Relaxed surfaces of ZrSnBaSrO6 (P4/nmm)

Miller indices refer to the conventional cell with roughly a = 5.8 Å, c = 8.2 Å. A slab's termination, or an adsorbate's site, needn't be the most stable one. Unless it was free, the lattice is the bulk crystal's, which may come from another functional.

A (001) slab (4 Ba, 24 O, 4 Sn, 4 Sr and 4 Zr atoms), relaxed in r2SCAN+rVV10 with the first 20 atoms held:
40
Lattice="5.8506 0 0 0 5.8506 0 0 0 30.1503" pbc="T T F"
Sr 0 2.925 11.929
O 0 0 11.955
Ba 2.925 0 11.962
O 2.925 2.925 11.955
Zr 0 0 14.037
O 1.463 1.463 14.037
O 4.388 1.463 14.037
Zr 2.925 2.925 14.037
O 1.463 4.388 14.037
O 4.388 4.388 14.037
O 0 0 16.12
Sr 2.925 0 16.146
Ba 0 2.925 16.113
O 2.925 2.925 16.12
Sn 0 0 18.144
O 1.463 1.463 18.144
O 4.388 1.463 18.144
Sn 2.925 2.925 18.144
O 1.463 4.388 18.144
O 4.388 4.388 18.144
O 0 0 7.886
O 2.925 2.925 7.886
Ba 0 2.925 7.972
Sr 2.925 0 8.242
Sn 0 0 9.905
O 1.463 1.462 9.949
O 4.387 1.462 9.949
Sn 2.925 2.925 9.905
O 1.463 4.389 9.949
O 4.387 4.389 9.949
O 0 0 20.178
Ba 2.925 0 20.211
O 2.925 2.925 20.178
Sr 0 2.925 20.323
Zr 0 0 22.153
O 1.448 1.478 22.177
O 4.403 1.478 22.177
Zr 2.925 2.925 22.153
O 1.448 4.373 22.177
O 4.403 4.373 22.177

A (100) slab (4 Ba, 24 O, 4 Sn, 4 Sr and 4 Zr atoms), relaxed in r2SCAN+rVV10 with the first 16 atoms held:
40
Lattice="5.8506 0 0 0 8.213 0 0 0 27.5013" pbc="T T F"
Zr 2.925 0 12.288
Sr 0 2.108 12.288
O 2.925 2.083 12.288
Sn 2.925 4.106 12.288
Ba 0 6.137 12.288
O 2.925 6.13 12.288
O 1.463 0 13.751
O 4.388 0 13.751
O 1.463 4.106 13.751
O 4.388 4.106 13.751
Zr 0 0 15.213
O 0 2.083 15.213
Ba 2.925 2.076 15.213
Sn 0 4.106 15.213
O 0 6.13 15.213
Sr 2.925 6.105 15.213
O 4.086 4.236 8.292
O 1.858 8.097 8.362
Ba 2.959 2.095 9.248
O 0.039 2.092 9.29
Zr 0.242 0.005 9.393
Sn 5.667 4.128 9.437
Sr 2.969 6.147 9.376
O 0.021 6.155 9.442
O 1.598 4.134 10.589
O 4.15 8.181 10.57
O 1.182 0.111 11.102
O 4.586 4.004 11.115
O 1.661 4.209 16.386
O 4.107 8.102 16.399
O 1.225 0.032 16.931
O 4.523 4.079 16.912
Sr 0.044 2.066 18.125
O 2.946 2.058 18.059
Sn 2.742 4.085 18.064
Zr 3.168 8.208 18.109
O 2.965 6.121 18.212
Ba 0.034 6.118 18.253
O 4.784 0.116 19.139
O 1.161 3.977 19.209

A (110) slab (6 Ba, 36 O, 6 Sn, 6 Sr and 6 Zr atoms), relaxed in r2SCAN+rVV10 with the first 20 atoms held:
60
Lattice="8.213 0 0 0 8.2741 0 0 0 26.1426" pbc="T T F"
Zr 0 0 12.037
O 2.083 0 12.037
Sn 4.106 0 12.037
O 6.13 0 12.037
O 0 2.069 12.037
O 4.106 2.069 12.037
Zr 0 4.137 12.037
O 2.083 4.137 12.037
Sn 4.106 4.137 12.037
O 6.13 4.137 12.037
O 0 6.206 12.037
O 4.106 6.206 12.037
O 0 0 14.106
O 4.106 0 14.106
Ba 2.076 2.069 14.106
Sr 6.105 2.069 14.106
O 0 4.137 14.106
O 4.106 4.137 14.106
Sr 2.108 6.206 14.106
Ba 6.137 6.206 14.106
Zr 0 0 7.949
O 6.12 0.004 7.9
O 0.04 2.069 7.932
Zr 0 4.137 7.949
O 2.093 4.141 7.9
O 6.12 4.133 7.9
O 8.172 6.206 7.932
O 2.093 8.27 7.9
Sn 4.106 0 7.982
O 4.047 2.069 8.04
Sn 4.106 4.137 7.982
O 4.166 6.206 8.04
Sr 2.111 2.069 9.822
Sr 6.102 6.206 9.822
O 0 0 9.912
Ba 6.125 2.069 9.931
O 0 4.137 9.912
Ba 2.088 6.206 9.931
O 4.106 0 9.994
O 4.106 4.137 9.994
Zr 0 0 16.238
O 2.075 0 16.169
Sn 4.106 0 16.186
O 6.138 0 16.169
O 0.021 2.069 16.208
O 4.106 2.069 16.153
Zr 0 4.137 16.238
O 2.075 4.137 16.169
Sn 4.106 4.137 16.186
O 6.138 4.137 16.169
O 4.107 6.206 16.153
O 8.192 6.206 16.208
Sr 2.106 2.069 17.903
Sr 6.107 6.206 17.903
O 4.106 0 18.228
Ba 6.14 2.069 18.179
O 4.106 4.137 18.228
Ba 2.073 6.206 18.179
O 0 0 18.27
O 0 4.137 18.27

A (103) slab (10 Ba, 60 O, 10 Sn, 10 Sr and 10 Zr atoms), relaxed in r2SCAN+rVV10 with the first 32 atoms held:
100
Lattice="5.8506 0 0 0 19.3784 0 0 0 28.1981" pbc="T T F"
Sn 2.925 7.871 12.239
Zr 0 17.56 12.239
O 0 11.378 12.833
Sr 2.925 11.367 12.809
Sr 0 1.725 12.909
O 2.925 1.714 12.886
O 1.463 6.546 12.859
O 4.388 6.546 12.859
O 1.463 16.235 12.859
O 4.388 16.235 12.859
Sn 0 5.221 13.479
Zr 2.925 14.91 13.479
O 1.463 3.896 14.099
O 4.388 3.896 14.099
Ba 0 8.732 14.079
O 2.925 8.729 14.072
O 1.463 13.586 14.099
O 4.388 13.586 14.099
O 0 18.443 14.126
Ba 2.925 18.44 14.119
Sn 2.925 2.572 14.719
Zr 0 12.261 14.719
O 1.463 1.247 15.339
O 4.388 1.247 15.339
O 0 6.079 15.312
Sr 2.925 6.068 15.289
O 1.463 10.936 15.339
O 4.388 10.936 15.339
Sr 0 15.804 15.389
O 2.925 15.793 15.366
Zr 2.925 9.611 15.959
Sn 0 19.3 15.959
O 0.012 17.114 7.433
O 2.964 7.45 7.564
O 2.767 12.02 8.031
Sr 0.237 11.958 8.179
Sn 5.72 15.647 8.603
Zr 2.987 5.956 8.679
O 1.56 4.572 8.958
Ba 2.997 9.589 9.006
O 1.063 14.141 9.046
Ba 5.797 19.154 8.995
O 3.997 14.819 9.105
O 0.084 9.671 9.169
O 4.735 5.236 9.305
O 2.986 18.927 9.307
Sn 2.916 13.135 9.668
Zr 0.024 3.554 9.85
O 4.314 2.27 10.116
O 4.557 11.989 10.317
O 0.103 16.671 10.329
O 1.273 2.022 10.393
O 2.708 6.99 10.383
Sr 0.053 7.216 10.538
Sr 2.854 16.751 10.538
O 1.596 11.801 10.586
Zr 2.922 0.782 10.814
Sn 0.041 10.514 10.993
O 2.885 14.074 11.532
O 4.375 9.161 11.555
O 4.545 19.026 11.624
O 0.056 4.261 11.691
Ba 2.933 4.258 11.696
O 1.44 9.157 11.689
Ba 0.01 13.983 11.651
O 1.582 18.79 11.697
Ba 0.007 3.535 16.502
O 2.981 3.532 16.507
O 4.507 8.381 16.501
Ba 2.935 13.188 16.547
O 4.365 18.014 16.51
O 1.62 8.146 16.574
O 1.45 18.01 16.643
O 5.81 13.097 16.666
Sn 2.966 16.657 17.205
Zr 5.847 7.011 17.384
O 4.521 15.37 17.612
Sr 2.978 0.577 17.66
Sr 5.779 10.42 17.66
O 5.633 0.803 17.815
O 4.198 5.771 17.805
O 3.029 10.501 17.869
O 1.632 15.182 17.881
O 1.389 5.523 18.082
Zr 2.949 4.239 18.349
Sn 5.841 14.036 18.53
O 1.81 2.557 18.893
O 0.061 8.244 18.891
O 3.01 17.5 19.029
O 1.071 12.352 19.093
O 4.485 3.22 19.24
Ba 2.872 8.017 19.203
O 3.989 13.031 19.152
Ba 0.072 17.583 19.192
Zr 0.062 1.837 19.519
Sn 2.794 11.525 19.595
Sr 3.162 15.214 20.019
O 5.692 15.152 20.167
O 0.038 0.343 20.634
O 2.938 10.057 20.765
